Relaxed crystal structures

NaAg2AlF6 (R-3), relaxed in r2SCAN:
{"group": "R-3", "cell": {"a": 5.623, "c": 13.555}, "sites": [["Na", "3a", 0, 0, 0], ["Ag", "6c", 0, 0, 0.2513], ["Al", "3b", 0, 0, 0.5], ["F", "18f", 0.0412, 0.4458, 0.2434]]}

La2LuAlO6 (R-3), relaxed in r2SCAN:
{"group": "R-3", "cell": {"a": 5.694, "c": 13.609}, "sites": [["La", "6c", 0, 0, 0.2548], ["Lu", "3a", 0, 0, 0], ["Al", "3b", 0, 0, 0.5], ["O", "18f", 0.0262, 0.4336, 0.2473]]}

LaLuAl2O6 (R3), relaxed in r2SCAN:
{"group": "R3", "cell": {"a": 5.3, "c": 12.984}, "sites": [["Lu", "3a", 0, 0, 0.272], ["La", "3a", 0, 0, 0.7564], ["Al", "3a", 0, 0, 0.004], ["Al", "3a", 0, 0, 0.505], ["O", "9b", 0.5792, -0.0003, 0.2523], ["O", "9b", 0.4548, 0.0077, 0.7486]]}

LuAlO3 (Imma), no spin, relaxed in r2SCAN:
{"group": "Imma", "cell": {"a": 5.167, "b": 7.413, "c": 5.179}, "sites": [["Lu", "4e", 0, 0.25, 0.48], ["Al", "4a", 0, 0, 0], ["O", "4e", 0, 0.25, 0.8997], ["O", "8g", 0.25, 0.0557, 0.25]]}

La2InAlO6 (R-3), relaxed in r2SCAN:
{"group": "R-3", "cell": {"a": 5.648, "c": 13.52}, "sites": [["La", "6c", 0, 0, 0.2529], ["In", "3a", 0, 0, 0], ["Al", "3b", 0, 0, 0.5], ["O", "18f", 0.0232, 0.4354, 0.2471]]}

La2LuAlO6 (C2/m), relaxed in r2SCAN:
{"group": "I2/m", "cell": {"a": 5.67, "b": 5.615, "c": 8.006, "beta": 88.85}, "sites": [["La", "4i", 0.4877, 0, 0.2469], ["Lu", "2a", 0, 0, 0], ["Al", "2c", 0, 0, 0.5], ["O", "4i", 0.9058, 0, 0.2661], ["O", "8j", 0.2687, 0.2625, 0.0522]]}

LaLuAl2O6 (Imm2), relaxed in r2SCAN:
{"group": "Imm2", "cell": {"a": 5.296, "b": 7.47, "c": 5.294}, "sites": [["Lu", "2a", 0, 0, 0.475], ["La", "2b", 0, 0.5, 0.4976], ["Al", "4d", 0, 0.2508, -0.0042], ["O", "2a", 0, 0, 0.9001], ["O", "2b", 0, 0.5, 0.0573], ["O", "8e", 0.2377, 0.207, 0.2602]]}

LaLuAl2O6 (Cm), no spin, relaxed in r2SCAN:
{"group": "Cm", "cell": {"a": 7.48, "b": 7.467, "c": 5.293, "beta": 134.87}, "sites": [["La", "2a", 0, 0, 0], ["Lu", "2a", 0.4864, 0, 0.9644], ["Al", "4b", 0.001, 0.2494, 0.4992], ["O", "2a", 0.0259, 0, 0.5848], ["O", "2a", 0.4971, 0, 0.4005], ["O", "4b", 0.2388, 0.2972, 0.0036], ["O", "4b", 0.2632, 0.2122, 0.5237]]}

Lu3AlO6 (R3), relaxed in r2SCAN:
{"group": "R3", "cell": {"a": 5.426, "c": 14.181}, "sites": [["Lu", "3a", 0, 0, 0.29], ["Lu", "3a", 0, 0, 0.7852], ["Al", "3a", 0, 0, 0], ["Lu", "3a", 0, 0, 0.5082], ["O", "9b", 0.6469, 0.0459, 0.2419], ["O", "9b", 0.3801, 0.9967, 0.7333]]}

La2GaAlO6 (C2/m), relaxed in r2SCAN:
{"group": "C2/m", "cell": {"a": 9.402, "b": 5.424, "c": 5.46, "beta": 125.44}, "sites": [["La", "4i", 0.2499, 0, 0.747], ["Ga", "2a", 0, 0, 0], ["Al", "2d", 0, 0.5, 0.5], ["O", "4i", 0.2546, 0, 0.1968], ["O", "8j", 0.0304, 0.2542, 0.2853]]}

La2GaAlO6 (P21/c), relaxed in r2SCAN:
{"group": "P2_1/c", "cell": {"a": 7.709, "b": 5.439, "c": 5.415, "beta": 90.45}, "sites": [["La", "4e", 0.2452, 1.001, 0.0048], ["Al", "2c", 0, 0.5, 0], ["Ga", "2d", 0.5, 0.5, 0], ["O", "4e", 0.2434, 0.0418, 0.4991], ["O", "4e", 0.02, 0.7657, 0.2345], ["O", "4e", 0.4792, 0.7081, 0.292]]}
